Relaxed structures: Cmcm Al2TiO5(010) on F-43m GaAs(110)

2 cells of Al2TiO5(010) on 3 of GaAs(110), with [100] along [1-1-2]; the film is strained by +1.5% and −3.6% in the plane and +1.3% along its normal. The learned potential PET-MAD placed the film on the substrate, for up to three pairs of terminations. DFT then relaxed up to 6 Å on each side of the interface, with the rest of the substrate held and the rest of the film rigid, and the same atoms of each slab alone.

The strained slab of Cmcm Al2TiO5(010) alone (32 Al, 80 O and 16 Ti atoms), relaxed in r2SCAN+rVV10:
128
Lattice="3.9949 5.6497 0 -7.9899 5.6497 0 0 0 32" pbc="T T F"
O -1.748 2.272 6.928
O 2.323 3.631 6.928
O 0.019 5.261 6.987
O -7.434 6.293 6.988
Al -2.899 3.087 7.944
Al -4.516 8.467 7.945
Ti -0.608 1.467 8.009
Ti 1.183 4.437 8.009
Al -6.277 5.475 8.062
Al -1.139 6.079 8.06
O -2.393 4.754 8.186
O -5.023 6.8 8.188
O -0.308 7.703 8.186
O -3.113 9.501 8.188
O -4.871 4.481 8.877
O -2.544 7.073 8.877
O 0.287 2.952 9.008
O 2.285 5.777 9.008
O -2.18 2.578 9.546
O -0.236 5.441 9.549
O -7.18 6.113 9.55
O -5.236 8.976 9.547
Ti -3.707 5.776 9.6
Ti -1.71 8.601 9.6
Al -1.187 3.983 10.023
Al 0.822 6.824 10.023
Al -6.227 7.57 10.023
Al -4.241 10.378 10.023
O -2.63 4.968 10.856
O -4.784 6.584 10.856
O -0.589 7.854 10.856
O -2.83 9.347 10.856
O 1.335 2.198 11.739
O -0.759 3.705 11.738
O 3.345 5.04 11.739
O 1.226 6.513 11.739
Al -2.143 4.671 12.604
Al -5.27 6.881 12.604
Al -0.146 7.496 12.604
Al -3.273 9.705 12.604
Ti 0.288 2.953 13.026
Ti 2.286 5.777 13.026
O -3.252 3.336 13.092
O -6.158 5.39 13.093
O -1.254 6.161 13.092
O -4.161 8.215 13.093
O -3.706 5.775 13.515
O -1.708 8.6 13.515
O -0.712 1.541 13.817
O 1.286 4.365 13.817
O -1.164 3.978 14.244
O 0.834 6.803 14.244
O -6.25 7.575 14.242
O -4.252 10.4 14.242
Ti -4.705 4.362 14.307
Ti -2.708 7.186 14.307
Al -2.272 2.644 14.728
Al -0.275 5.469 14.728
Al -7.136 6.084 14.73
Al -5.138 8.909 14.73
O -3.626 3.64 15.613
O -5.783 5.09 15.612
O -1.628 6.465 15.613
O -3.785 7.915 15.612
O 0.369 0.812 16.446
O -1.79 2.264 16.445
O 2.367 3.637 16.446
O 0.208 5.089 16.445
Al -3.142 3.259 17.328
Al -6.269 5.468 17.328
Al -1.145 6.083 17.328
Al -4.271 8.293 17.328
Ti -0.711 1.54 17.75
Ti 1.287 4.365 17.75
O -2.253 4.748 17.816
O -5.159 6.803 17.817
O -0.255 7.573 17.816
O -3.162 9.627 17.817
O -4.705 4.362 18.24
O -2.707 7.187 18.24
O 0.287 2.953 18.541
O 2.284 5.778 18.541
O -2.163 2.565 18.968
O -0.165 5.39 18.968
Ti -3.707 5.774 19.032
O -7.248 6.162 18.966
Ti -1.709 8.599 19.032
O -5.251 8.987 18.966
Al -1.274 4.056 19.453
Al 0.724 6.881 19.453
Al -6.137 7.496 19.455
Al -4.14 10.321 19.455
O -2.654 5.031 20.309
O -4.759 6.52 20.311
O -0.656 7.855 20.309
O -2.761 9.345 20.311
O 1.39 2.173 21.206
O -0.81 3.727 21.201
O 3.388 4.997 21.206
O 1.188 6.552 21.201
Al -2.245 4.741 22.029
Al -5.166 6.808 22.031
Al -0.248 7.566 22.029
Al -3.168 9.633 22.031
Ti 0.288 2.952 22.451
O -3.199 3.297 22.487
O -6.215 5.431 22.499
Ti 2.285 5.777 22.451
O -1.201 6.122 22.487
O -4.217 8.256 22.499
O -3.705 5.777 23.03
O -1.708 8.601 23.03
O -0.718 1.544 23.224
O 1.28 4.369 23.224
O -1.074 3.914 23.864
O 0.923 6.739 23.864
O -6.35 7.646 23.879
O -4.352 10.471 23.879
Al -2.367 2.71 24.026
Ti -4.705 4.363 24.033
Al -0.37 5.535 24.026
Al -7.04 6.015 24.037
Ti -2.707 7.188 24.033
Al -5.043 8.84 24.037
O -3.539 3.542 25.062
O -5.865 5.186 25.068
O -1.542 6.367 25.062
O -3.868 8.011 25.068
